Relaxed crystal structures

ThZn4 (I4/mmm), relaxed in r2SCAN+rVV10:
{"group": "I4/mmm", "cell": {"a": 4.243, "c": 10.13}, "sites": [["Th", "2a", 0, 0, 0], ["Zn", "4d", 0, 0.5, 0.25], ["Zn", "4e", 0, 0, 0.381]]}
